Relaxed structures: Im-3m Mo(111) on Cmcm YGe(010)

2 cells of Mo(111) on 2 of YGe(010), with [10-1] along [100]; the film is strained by +2.2% and −4.0% in the plane and +0.8% along its normal. The learned potential PET-MAD placed the film on the substrate, for up to three pairs of terminations. DFT then relaxed up to 6 Å on each side of the interface, with the rest of the substrate held and the rest of the film rigid, and the same atoms of each slab alone.

The interface (Ge12Mo26Y12), relaxed in r2SCAN+rVV10:
50
Lattice="0 4.2763 0 -7.8845 0 0 0 0 40.32" pbc="T T F"
Y -6.907 0.006 7.078
Y -2.965 0.006 7.078
Ge -4.935 2.143 7.516
Ge -0.993 2.143 7.516
Ge -6.904 2.14 9.369
Ge -2.961 2.14 9.369
Y -4.931 0.001 9.953
Y -0.989 0.001 9.953
Y -6.899 2.138 12.33
Y -2.957 2.138 12.33
Ge -4.928 0 12.905
Ge -0.986 0 12.905
Ge -6.899 0 14.713
Ge -2.957 0 14.713
Y -4.928 2.138 15.288
Y -0.986 2.138 15.288
Y -6.959 4.276 17.677
Y -2.898 4.276 17.66
Ge -4.992 2.137 18.192
Ge -0.907 2.138 18.405
Ge -2.967 2.137 19.923
Y -4.903 4.275 20.433
Y -1.262 4.275 20.956
Ge -6.044 2.137 21.954
Mo -3.195 2.137 22.595
Mo -7.016 4.275 22.932
Mo -0.524 2.137 23.538
Mo -4.387 4.275 23.52
Mo -1.815 4.275 24.404
Mo -5.714 2.137 24.612
Mo -3.074 2.137 25.36
Mo -7.028 4.275 25.447
Mo -0.466 2.137 26.274
Mo -4.367 4.275 26.297
Mo -5.67 2.137 27.245
Mo -1.744 4.275 27.202
Mo -3.03 2.137 28.123
Mo -6.972 4.275 28.123
Mo -0.399 2.136 29.081
Mo -4.341 4.274 29.081
Mo -5.642 2.137 29.976
Mo -1.699 4.275 29.976
Mo -3.018 2.135 30.88
Mo -6.96 4.273 30.88
Mo -0.39 2.135 31.883
Mo -4.332 4.274 31.883
Mo -5.621 2.137 32.627
Mo -1.679 4.275 32.627
Mo -2.98 2.135 33.35
Mo -6.923 4.273 33.35

The strained slab of Im-3m Mo(111) alone (Mo26), relaxed in r2SCAN+rVV10:
26
Lattice="0 4.2763 0 -7.8845 0 0 0 0 24" pbc="T T F"
Mo -3.059 2.132 6.756
Mo -7.002 4.27 6.756
Mo -0.446 2.132 7.496
Mo -4.388 4.27 7.496
Mo -5.706 2.132 8.247
Mo -1.764 4.27 8.247
Mo -3.041 2.132 9.235
Mo -6.983 4.27 9.235
Mo -0.415 2.132 10.13
Mo -4.357 4.27 10.13
Mo -5.658 2.132 11.086
Mo -1.716 4.27 11.086
Mo -3.006 2.132 11.99
Mo -6.948 4.271 11.99
Mo -0.374 2.132 12.948
Mo -4.317 4.27 12.948
Mo -5.618 2.132 13.843
Mo -1.675 4.27 13.843
Mo -2.994 2.131 14.747
Mo -6.936 4.269 14.747
Mo -0.366 2.131 15.75
Mo -4.308 4.269 15.75
Mo -5.597 2.132 16.494
Mo -1.655 4.271 16.494
Mo -2.956 2.13 17.217
Mo -6.899 4.268 17.217

The interface (Ge12Mo26Y12), relaxed in r2SCAN+rVV10:
50
Lattice="0 4.2763 0 -7.8845 0 0 0 0 40.32" pbc="T T F"
Ge -6.905 4.275 6.869
Ge -2.963 4.275 6.869
Y -4.934 2.137 7.098
Y -0.992 2.137 7.098
Y -6.9 4.274 9.689
Y -2.958 4.274 9.689
Ge -4.928 2.138 10.308
Ge -0.986 2.138 10.308
Ge -6.899 2.138 12.079
Ge -2.957 2.138 12.079
Y -4.928 0 12.654
Y -0.986 0 12.654
Y -6.899 2.138 15.038
Y -2.957 2.138 15.038
Ge -4.928 0 15.613
Ge -0.986 0 15.613
Ge -6.945 0 17.442
Ge -2.907 0 17.431
Y -4.91 2.139 17.842
Y -1.013 2.139 18.139
Y -6.782 0.001 20.503
Ge -4.869 2.139 20.519
Y -3.02 0.001 20.927
Ge -0.889 2.139 21.217
Mo -0.614 0.002 22.954
Mo -4.755 2.14 22.956
Mo -2.074 2.14 23.632
Mo -5.999 0.002 23.747
Mo -3.362 0.002 24.561
Mo -7.306 2.14 24.633
Mo -0.72 0.002 25.512
Mo -4.63 2.14 25.542
Mo -5.95 0.002 26.44
Mo -2.024 2.14 26.423
Mo -3.313 0.002 27.346
Mo -7.266 2.14 27.344
Mo -0.668 0.002 28.237
Mo -4.61 2.14 28.237
Mo -5.921 0.001 29.195
Mo -1.979 2.139 29.195
Mo -3.279 0.002 30.09
Mo -7.222 2.14 30.09
Mo -0.655 0 30.994
Mo -4.598 2.138 30.994
Mo -5.912 0 31.997
Mo -1.97 2.139 31.997
Mo -3.259 0.002 32.741
Mo -7.201 2.14 32.741
Mo -0.618 0 33.464
Mo -4.56 2.138 33.464
